Relaxed structures: amorphous Zr38Hf35Ti27 oxide

A learned potential made each cell by melting and quenching, and DFT then relaxed it at 0 K.

A cell of the glass, with its volume free (Hf12O68Ti9Zr13), relaxed in r2SCAN+rVV10:
102
Lattice="10.6885 0 0 0 10.6885 0 0 0 10.6885" pbc="T T T"
O 5.21 9.709 0.021
Zr 1.008 8.066 0.218
Zr 9.605 0.631 0.433
O 6.247 2.868 0.437
O 4.518 4.692 0.413
O 10.015 9.23 0.73
Hf 6.201 6.145 0.793
O 2.45 9.598 0.811
O 3.142 1.811 0.913
O 7.736 10.369 0.885
Zr 8.216 3.74 0.999
O 2.606 6.9 1.044
O 0.762 0.631 1.245
O 8.362 6.254 1.266
Zr 4.092 8.542 1.348
Hf 8.262 8.478 1.26
O 9.046 2.072 1.909
Zr 4.758 3.024 1.945
O 0.255 6.943 1.946
O 5.574 1.104 1.957
O 6.11 7.894 2.115
O 6.471 4.574 2.172
Zr 2.313 0.585 2.462
Ti 1.816 6.308 2.735
O 9.268 4.396 2.775
O 1.717 4.534 2.847
O 3.964 10.001 2.94
O 3.196 7.508 3.229
O 8.67 8.212 3.177
O 3.59 1.904 3.535
O 4.24 4.364 3.508
Zr 9.46 6.324 3.452
O 1.03 1.865 3.68
Hf 9.764 2.684 3.768
Zr 5.383 0.562 3.925
O 1.599 9.915 3.93
O 6.176 2.594 4.035
Ti 5.967 5.002 4.022
O 7.451 6.189 3.985
O 7.198 10.284 4.021
Hf 6.626 8.096 4.15
Zr 2.4 3.444 4.442
O 0.83 6.649 4.428
O 9.653 0.74 4.476
O 5.161 6.598 4.708
Hf 3.222 8.773 4.75
O 5.109 9.251 4.957
O 0.24 3.856 5.074
Hf 0.904 0.422 5.357
O 8.511 3.232 5.351
Ti 8.471 10.353 5.409
O 9.336 6.006 5.647
O 7.951 8.459 5.661
O 6.188 4.643 5.804
O 2.744 4.953 5.803
O 5.053 1.103 5.971
O 2.132 1.947 6.019
Zr 6.457 2.618 6.086
Ti 1.272 6.305 6.22
O 3.015 7.328 6.31
O 2.43 10.015 6.279
Ti 9.675 4.278 6.401
O 7.811 0.9 6.547
O 10.17 10.062 6.456
Hf 4.53 5.692 6.58
Ti 7.943 6.923 6.861
O 4.671 3.391 7.179
O 0.705 7.802 7.157
O 6.24 6.77 7.289
Zr 3.623 1.556 7.439
O 0.597 4.971 7.413
O 9.76 2.816 7.756
O 8.683 5.537 7.979
O 4.579 8.644 7.957
Zr 2.651 8.838 8
O 7.09 2.943 8.069
O 8.205 8.264 8.119
Hf 10.082 9.021 8.224
Ti 8.429 1.577 8.347
O 4.223 5.396 8.585
O 3.141 0.05 8.722
O 2.227 2.483 8.728
O 6.79 10.656 8.867
O 9.387 0.082 8.997
Hf 6.162 8.789 9.042
Hf 0.602 3.67 9.075
Zr 5.501 3.721 9.21
O 4.856 1.852 9.306
O 1.008 9.619 9.324
O 2.294 7.351 9.361
Ti 8.798 6.052 9.746
O 10.165 7.31 9.664
O 0.21 1.963 10.059
O 7.075 4.984 10.071
Ti 3.223 5.855 10.126
Hf 1.998 0.948 10.153
O 8.208 1.959 10.183
O 1.795 4.804 10.191
O 9.651 4.497 10.319
O 7.327 7.581 10.302
O 4.784 7.224 10.546
Hf 6.222 0.828 10.656

A cell of the glass, with its volume free (Hf12O68Ti9Zr13), relaxed in r2SCAN+rVV10:
102
Lattice="10.6816 0 0 0 10.6816 0 0 0 10.6816" pbc="T T T"
O 7.28 0.025 0.292
O 3.814 9.309 0.348
Zr 8.515 1.745 0.494
O 9.449 5.914 0.477
O 1.297 6.443 0.456
O 1.531 0.553 0.62
Zr 3.553 0.763 0.757
Hf 2.487 4.577 0.87
O 6.781 5.571 0.907
O 3.702 6.343 0.922
O 6.274 7.907 1.025
O 0.716 8.817 1.117
Hf 2.621 8.018 1.355
Ti 7.534 9.232 1.384
O 6.914 2.814 1.509
O 2.748 2.551 1.646
Hf 8.429 4.588 1.66
Zr 10.393 7.179 1.717
O 9.574 2.975 1.834
O 4.806 4.277 1.856
Ti 5.313 6.376 1.926
Zr 0.259 10.543 2.106
O 9.001 0.586 2.338
O 4.92 0.726 2.336
O 9.039 8.589 2.511
O 2.651 9.866 2.597
O 4.134 7.926 2.796
O 1.773 4.523 2.86
Hf 5.539 2.647 3.02
O 9.684 5.787 3.072
O 1.432 7.221 3.112
O 6.659 9.393 3.123
Ti 4.768 9.684 3.186
O 0.62 1.584 3.308
Ti 2.025 2.722 3.323
O 7.903 4.026 3.628
O 5.881 6.28 3.575
Zr 9.126 2.12 3.787
O 6.992 1.635 4.121
O 3.64 2.218 4.058
O 0.459 9.716 4.091
Zr 2.271 8.781 4.446
Zr 8.316 8.985 4.468
O 5.523 3.912 4.624
Zr 1.24 5.575 4.574
O 10.229 3.718 4.677
Ti 9.007 5.046 4.719
O 4.098 9.708 4.787
O 9.015 0.362 5.017
O 7.978 6.98 4.984
Hf 6.144 5.765 5.45
O 2.107 3.922 5.481
O 2.336 6.943 5.581
O 6.877 9.773 5.745
Zr 4.066 3.195 5.819
O 10.385 6.056 5.779
Ti 7.066 1.024 5.902
O 9.54 8.678 6.074
Hf 0.002 10.474 6.127
O 0.742 1.627 6.227
O 5.348 1.65 6.342
O 7.862 4.984 6.355
O 1.652 9.29 6.353
O 8.161 2.286 6.538
O 4.581 5.043 6.615
O 5.81 7.387 6.572
Zr 8.887 6.939 7.042
Ti 6.038 9.012 7.314
Hf 1.247 3.055 7.477
Zr 1.64 7.57 7.537
O 4.432 9.942 7.542
O 3.349 2.817 7.72
O 6.769 0.185 8.052
O 10.187 3.964 8.088
O 1.793 5.322 8.149
O 7.812 8.378 8.13
O 10.177 10.272 8.121
Zr 8.147 3.482 8.206
O 10.545 7.131 8.332
Zr 4.957 1.376 8.424
Hf 3.87 5.34 8.441
O 3.433 7.323 8.451
O 6.115 3.172 8.578
O 8.366 5.813 8.76
O 1.069 1.669 8.866
O 1.815 9.103 9.042
O 8.564 1.628 9.148
Ti 3.78 9.168 9.129
O 5.61 8.481 9.192
Hf 8.433 10.176 9.163
O 3.395 0.414 9.393
O 5.651 5.681 9.358
Hf 10.631 5.394 9.524
Ti 0.866 0.092 9.564
Hf 7.019 7.104 9.839
O 3.757 4.139 10.051
O 8.12 3.732 10.36
O 5.037 1.901 10.493
O 0.952 3.989 10.479
Hf 5.795 3.856 10.587
O 8.482 8.487 10.571
O 9.928 0.126 10.651

A cell of the glass, with its volume free (Hf12O68Ti9Zr13), relaxed in r2SCAN+rVV10:
102
Lattice="10.722 0 0 0 10.722 0 0 0 10.722" pbc="T T T"
Hf 2.906 8.693 0.144
O 2.324 6.692 0.192
O 8.511 9.089 0.331
O 5.65 0.925 0.441
Hf 5.858 6.97 0.407
Zr 3.041 4.771 0.48
O 7.851 6.566 0.549
Hf 10.543 9.4 0.617
Ti 3.837 1.375 0.777
Zr 0.307 2.512 1.051
O 9.793 4.42 1.32
O 4.463 8.188 1.266
O 10.262 0.37 1.648
O 1.711 9.398 1.575
O 2.117 1.391 1.707
O 1.553 3.997 1.669
O 7.528 2.245 1.829
O 4.698 2.553 2.104
O 10.152 8.062 2.091
Zr 8.095 8.216 2.112
O 6.74 9.757 2.337
O 3.683 5.196 2.362
O 6.325 7.146 2.431
O 4.292 10.709 2.392
Hf 6.219 1.006 2.779
O 10.046 2.388 2.851
Zr 8.834 4.033 3.045
Hf 2.394 10.575 3.105
O 6.876 4.566 3.199
O 8.718 6.27 3.349
Hf 5.159 8.72 3.274
Hf 4.973 3.983 3.476
Ti 9.818 0.677 3.585
Zr 2.016 5.063 3.748
O 1.327 7.001 3.786
O 8.976 9.173 4.016
O 8.055 0.772 4.101
O 3.244 8.888 4.066
O 0.141 4.467 4.241
Hf 10.133 7.488 4.188
O 0.709 10.534 4.258
O 4.981 6.056 4.426
O 5.722 2.282 4.547
Hf 7.022 6.142 4.611
O 5.599 10.37 4.57
O 6.644 8.15 4.675
O 3.436 3.913 4.753
O 2.915 0.963 4.872
O 8.612 3.774 5.083
O 10.438 1.743 5.162
Zr 2.233 7.87 5.623
Hf 7.595 9.853 5.552
O 2.345 5.849 5.711
O 0.194 8.322 5.836
Zr 4.753 0.923 5.879
Ti 1.256 1.054 5.87
Ti 10.399 3.635 5.909
O 8.628 6.728 5.858
O 6.27 4.598 5.987
Zr 4.277 5.478 6.282
Zr 7.32 2.831 6.402
O 6.77 0.903 6.484
O 4.109 7.587 6.462
O 1.354 2.889 6.634
O 2.158 9.621 6.949
O 10.418 5.073 6.972
O 9.05 10.091 7.006
O 9.175 2.66 7.281
O 6.892 8.793 7.26
O 4.787 10.049 7.296
O 0.564 0.566 7.512
O 3.394 1.356 7.565
Ti 9.147 6.243 7.559
O 1.372 7.268 7.718
Hf 0.171 9.189 7.734
O 4.16 4.081 7.871
O 5.546 6.255 7.887
Ti 5.274 8.12 7.864
O 6.474 2.922 8.332
O 9.331 7.931 8.348
Ti 3.307 10.286 8.265
O 7.859 5.27 8.423
Zr 2.434 2.993 8.455
Hf 9.814 1.441 8.741
Ti 5.875 4.609 8.79
O 3.747 8.507 8.997
Zr 7.99 9.398 8.982
O 7.856 0.711 9.212
O 1.989 4.808 9.291
Ti 1.212 6.53 9.308
O 10.051 10.248 9.446
O 10.233 5.9 9.479
O 6.293 8.258 9.647
O 0.852 2.197 9.675
O 1.031 8.553 9.818
O 3.172 10.715 10.171
O 9.183 2.706 10.298
O 4.815 5.496 10.31
O 3.489 2.839 10.36
Zr 8.737 4.978 10.436
Zr 7.113 2.117 10.501
O 6.811 4.138 10.481

A cell of the glass, with its volume free (Hf11O64Ti9Zr12), relaxed in r2SCAN+rVV10:
96
Lattice="10.5458 0 0 0 10.5458 0 0 0 10.5458" pbc="T T T"
O 9.84 10.476 0.012
O 9.775 6.52 0.157
O 2.971 7.699 0.423
Zr 1.416 10.368 0.44
Hf 6.357 9.249 0.476
Zr 4.003 1.56 0.745
O 5.735 2.808 0.885
O 7.717 0.208 1.032
O 5.751 7.484 1.044
O 8.554 2.926 1.107
Ti 1.491 3.627 1.2
O 5.283 0.171 1.318
O 2.396 5.291 1.375
Hf 4.156 6.444 1.495
O 2.823 0.242 1.874
Zr 6.88 4.228 1.859
Ti 9.329 9.915 1.939
O 3.12 2.935 2.003
O 10.496 4.521 2.007
O 0.911 7.137 1.991
Ti 9.786 6.304 2.099
O 0.698 2.061 2.273
O 8.676 8.245 2.254
O 0.561 9.873 2.271
O 5.09 4.915 2.525
O 8.01 5.759 2.66
Zr 6.623 0.816 2.906
Zr 9.542 2.808 3.04
O 8.937 0.66 3.211
O 6.209 9.322 3.155
O 3.541 7.421 3.278
O 7.437 2.896 3.44
Zr 1.929 0.859 3.55
O 5.048 1.826 3.673
Zr 3.99 3.619 3.81
O 10.076 6.689 3.914
Zr 1.623 6.867 3.994
Ti 7.955 7.339 3.987
O 2.454 5.025 4.267
Zr 4.842 8.671 4.418
O 6.224 7.013 4.476
O 10.202 3.58 4.633
O 2.463 2.483 4.711
O 3.07 10.015 4.679
O 7.106 0.496 4.866
O 0.466 0.467 4.951
O 5.431 4.01 5.143
O 8.834 8.606 5.054
O 8.329 6.22 5.529
O 1.085 8.205 5.483
Hf 6.598 2.327 5.623
Zr 9.013 0.012 5.692
Hf 1.29 3.926 5.688
O 0.692 5.827 5.999
Zr 6.365 5.567 6.141
Ti 9.94 7.055 6.062
O 5.48 9.121 6.227
Hf 1.717 9.985 6.297
O 4.451 6.354 6.361
O 8.441 1.703 6.545
O 7.572 3.91 6.554
O 5.29 1.53 6.813
O 0.125 3.067 7.124
O 10.519 10.076 7.312
O 2.289 1.211 7.534
O 2.522 4.117 7.457
O 3.169 9.354 7.534
O 8.086 9.699 7.491
Ti 8.83 3.128 7.775
O 6.996 6.705 7.801
O 5.506 4.441 7.94
O 9.675 7.355 7.902
Hf 6.403 8.641 7.855
Hf 3.804 5.63 8.048
Hf 4.182 0.642 8.11
O 9.118 4.757 8.498
Zr 1.42 2.772 8.635
O 2.202 6.751 8.694
O 4.674 7.561 8.807
Hf 9.621 9.151 8.826
O 7.409 2.476 9.13
Ti 3.124 8.399 9.171
O 5.694 10.005 9.198
O 9.935 2.148 9.257
O 4.297 2.27 9.349
Hf 8.221 6.21 9.363
Ti 5.588 3.796 9.633
O 7.826 8.372 9.746
O 0.961 8.706 9.759
O 3.217 10.283 9.925
O 1.188 4.375 10.019
O 4.348 5.062 10.129
Ti 8.534 1.718 10.328
O 7.014 4.976 10.45
O 1.83 1.893 10.524
Hf 1.305 6.47 10.522

A cell of the glass, with its volume free (Hf12O68Ti9Zr13), relaxed in r2SCAN+rVV10:
102
Lattice="10.6583 0 0 0 10.6583 0 0 0 10.6583" pbc="T T T"
O 4.493 4.936 0.329
O 3.898 10.346 0.346
O 1.641 4.839 0.363
O 9.981 9.658 0.59
O 6.226 2.017 0.652
O 10.652 2.744 0.849
O 6.84 5.543 0.853
O 9.19 4.946 0.967
Zr 5.161 6.892 1.252
O 3.21 7.244 1.31
Zr 9.295 0.884 1.524
O 0.488 6.753 1.46
Hf 5.722 0.064 1.602
Zr 5.449 3.666 1.68
Zr 2.262 0.041 1.85
Hf 0.326 4.469 1.844
Ti 10.161 8.316 1.831
O 8.537 7.528 1.876
O 5.915 8.63 2.064
O 7.701 10.436 2.26
O 0.413 0.726 2.444
O 1.473 8.951 2.365
Ti 8.047 5.476 2.504
O 4.037 0.118 2.78
O 5.047 5.569 2.805
Ti 2.167 7.217 2.765
O 7.145 3.901 2.945
O 4.001 3.221 3.02
O 1.952 5.329 3.063
O 5.978 1.493 3.228
O 8.976 1.952 3.204
O 9.67 5.259 3.418
Zr 7.576 8.738 3.458
O 9.7 9.124 3.481
O 0.659 3.496 3.721
O 7.409 6.626 3.908
O 2.18 0.985 4.183
O 3.328 7.151 4.221
Hf 4.2 1.534 4.33
Zr 0.133 1.659 4.299
Zr 3.788 4.957 4.278
O 0.644 7.088 4.286
Hf 7.417 2.201 4.514
Ti 0.458 5.173 4.664
O 6.114 8.634 4.878
Ti 10.555 8.668 5.132
O 7.648 0.116 5.334
O 1.815 9.069 5.381
O 3.756 3.248 5.584
O 9.206 2.225 5.704
O 2.182 5.34 5.72
O 4.009 10.588 5.711
O 10.571 10.554 5.695
O 5.761 1.696 5.83
O 7.141 3.837 5.77
O 5.132 5.475 5.818
Zr 6.671 6.697 5.813
O 8.901 8.251 5.808
Ti 2.318 7.364 5.876
O 1.114 2.12 6.068
Hf 2.07 0.275 6.313
O 10.558 4.511 6.279
Hf 5.854 10.052 6.345
O 0.565 7.46 6.81
Hf 8.949 0.448 6.968
Zr 2.081 3.568 6.987
Hf 8.732 3.848 7.041
O 8.293 5.93 6.952
Zr 5.465 3.403 7.136
O 3.522 7.678 7.108
O 6.406 8.13 7.234
O 2.93 1.659 7.579
Hf 9.445 7.436 7.698
O 7.995 2.073 7.792
O 7.207 10.461 7.969
O 3.818 4.165 8.125
O 9.577 9.404 8.193
O 2.128 9.969 8.227
O 10.556 1.154 8.328
O 4.74 9.816 8.384
O 5.315 1.916 8.607
O 6.917 4.323 8.56
O 1.396 3.463 8.904
O 9.427 3.876 9.045
Zr 3.321 8.277 8.989
Hf 6.537 8.774 9.133
O 2.624 6.271 9.22
Zr 3.569 0.922 9.333
O 10.23 6.321 9.284
O 7.925 7.31 9.346
Hf 7.043 1.393 9.478
Zr 0.413 10.089 9.454
Ti 10.594 2.581 9.648
Ti 3.164 4.263 9.923
Hf 8.15 5.37 9.882
O 5.073 7.672 9.96
O 1.461 8.368 10.045
Ti 1.131 6.506 10.22
O 8.934 1.419 10.283
O 6.679 10.289 10.45
O 1.545 0.727 10.532
O 3.524 2.602 10.553

A cell of the glass, with its volume free (Hf12O68Ti9Zr13), relaxed in r2SCAN+rVV10:
102
Lattice="10.7474 0 0 0 10.7474 0 0 0 10.7474" pbc="T T T"
O 4.79 1.14 0.11
O 5.003 6.472 0.093
O 4.256 9.255 0.084
O 1.853 6.183 0.208
O 7.302 8.022 0.245
Zr 3.534 4.909 0.412
Ti 2.689 10.134 0.403
Zr 0.753 2.908 0.515
O 9.282 0.216 0.753
O 2.099 1.166 0.869
Zr 7.948 1.735 0.875
Ti 8.738 9.038 1.089
O 9.351 3.313 1.218
O 8.024 5.455 1.43
Hf 6.398 6.52 1.601
O 1.851 8.842 1.621
O 5.058 4.689 1.697
O 9.809 7.603 1.713
Ti 5.095 0.941 1.891
O 6.319 2.379 1.924
O 2.373 3.615 1.932
Hf 0.976 6.978 1.855
O 6.387 10.442 2.144
O 0.373 1.967 2.371
O 3.456 10.671 2.368
O 0.309 5.081 2.505
Ti 2.348 1.606 2.715
O 7.398 8.009 2.725
O 2.767 6.132 2.843
O 9.713 9.733 2.774
O 8.421 1.475 3.095
O 4.147 2.158 3.1
Ti 9.186 4.656 3.102
Ti 10.05 0.729 3.177
Hf 5.503 3.75 3.398
O 4.272 8.27 3.42
Ti 1.888 4.442 3.636
O 5.777 5.986 3.578
Zr 2.437 9.275 3.644
O 7.521 3.922 3.661
O 0.864 7.779 3.793
O 1.386 0.284 3.851
Hf 9.242 8.082 3.864
Hf 6.137 9.282 3.87
O 9.103 6.111 4.117
Ti 4.139 6.506 4.121
O 1.861 2.736 4.402
O 9.805 3.582 4.536
O 3.776 4.58 4.589
O 5.008 10.664 4.711
O 7.929 9.463 4.759
Hf 8.065 2.418 5.008
O 9.853 0.92 5.101
O 1.129 5.361 5.114
O 5.943 2.71 5.164
O 5.879 7.929 5.463
O 10.112 8.535 5.662
O 2.118 9.09 5.67
Zr 1.144 1.235 5.842
O 3.357 6.848 5.872
Hf 0.967 7.321 5.952
Zr 4.958 1.257 6.143
O 7.296 0.88 6.27
Zr 10.379 4.328 6.421
Zr 8.976 10.114 6.416
O 2.96 0.7 6.53
Hf 3.354 4.861 6.791
O 0.476 2.623 6.942
O 8.48 3.27 6.862
Ti 5.021 7.647 6.911
O 5.271 5.671 7.03
O 10.295 6.228 7.164
O 3.919 3.014 7.278
O 0.477 10.523 7.396
O 1.497 4.785 7.515
O 4.427 9.316 7.602
O 8.225 8.823 7.651
Zr 2.363 9.716 7.776
O 1.611 7.748 7.884
O 9.05 0.591 8.136
O 5.54 1.22 8.156
Zr 7.568 1.813 8.26
O 6.039 7.676 8.562
O 3.408 5.682 8.806
Hf 5.518 5.677 9.043
Zr 1.006 6.043 9.009
Zr 8.196 7.579 9.147
O 3.315 0.284 9.186
Hf 3.918 2.301 9.228
O 7.524 5.557 9.236
Zr 5.352 10.169 9.471
Hf 10.407 10.637 9.475
O 5.078 3.84 9.849
O 9.849 6.517 9.826
O 1.408 9.652 9.817
O 0.159 1.659 9.924
O 7.97 2.957 9.885
O 0.051 4.288 9.878
O 7.103 0.413 9.961
O 2.534 3.379 10.143
O 9.419 8.97 10.135
Hf 8.929 4.714 10.455
